Relaxed crystal structures

N2O4 (P21/c), relaxed in optB86b-vdW:
{"group": "P2_1/c", "cell": {"a": 5.946, "b": 4.665, "c": 6.476, "beta": 118.95}, "sites": [["N", "4e", 0.163, 0.0056, 0.0189], ["O", "4e", 0.2046, 0.6867, 0.4194], ["O", "4e", 0.2865, 0.2026, 0.1382]]}

NOF (P212121), relaxed in optB86b-vdW:
{"group": "P2_12_12_1", "cell": {"a": 3.993, "b": 4.122, "c": 10.575}, "sites": [["N", "4a", 0.18, -0.0166, 0.0884], ["O", "4a", 0.1028, 0.0479, 0.6545], ["F", "4a", -0.016, 0.3379, 0.1203]]}

N2S3O (Cc), relaxed in optB86b-vdW:
{"group": "Cc", "cell": {"a": 7.647, "b": 9.174, "c": 7.048, "beta": 117.16}, "sites": [["N", "4a", 0, 0.1143, 0], ["N", "4a", 0.2407, 0.2852, 0.9461], ["S", "4a", 0.1331, 0.4175, 0.0121], ["S", "4a", 0.1451, 0.1257, 0.8977], ["S", "4a", 0.4763, 0.2465, 0.6297], ["O", "4a", 0.4703, 0.0193, 0.3149]]}

NOF (P21/m), relaxed in optB86b-vdW:
{"group": "P2_1/m", "cell": {"a": 4.45, "b": 4.773, "c": 4.027, "beta": 98.31}, "sites": [["N", "2e", 0.7006, 0.25, 0.1475], ["O", "2e", 0.7602, 0.25, 0.4271], ["F", "2e", 0.303, 0.25, 1.0451]]}
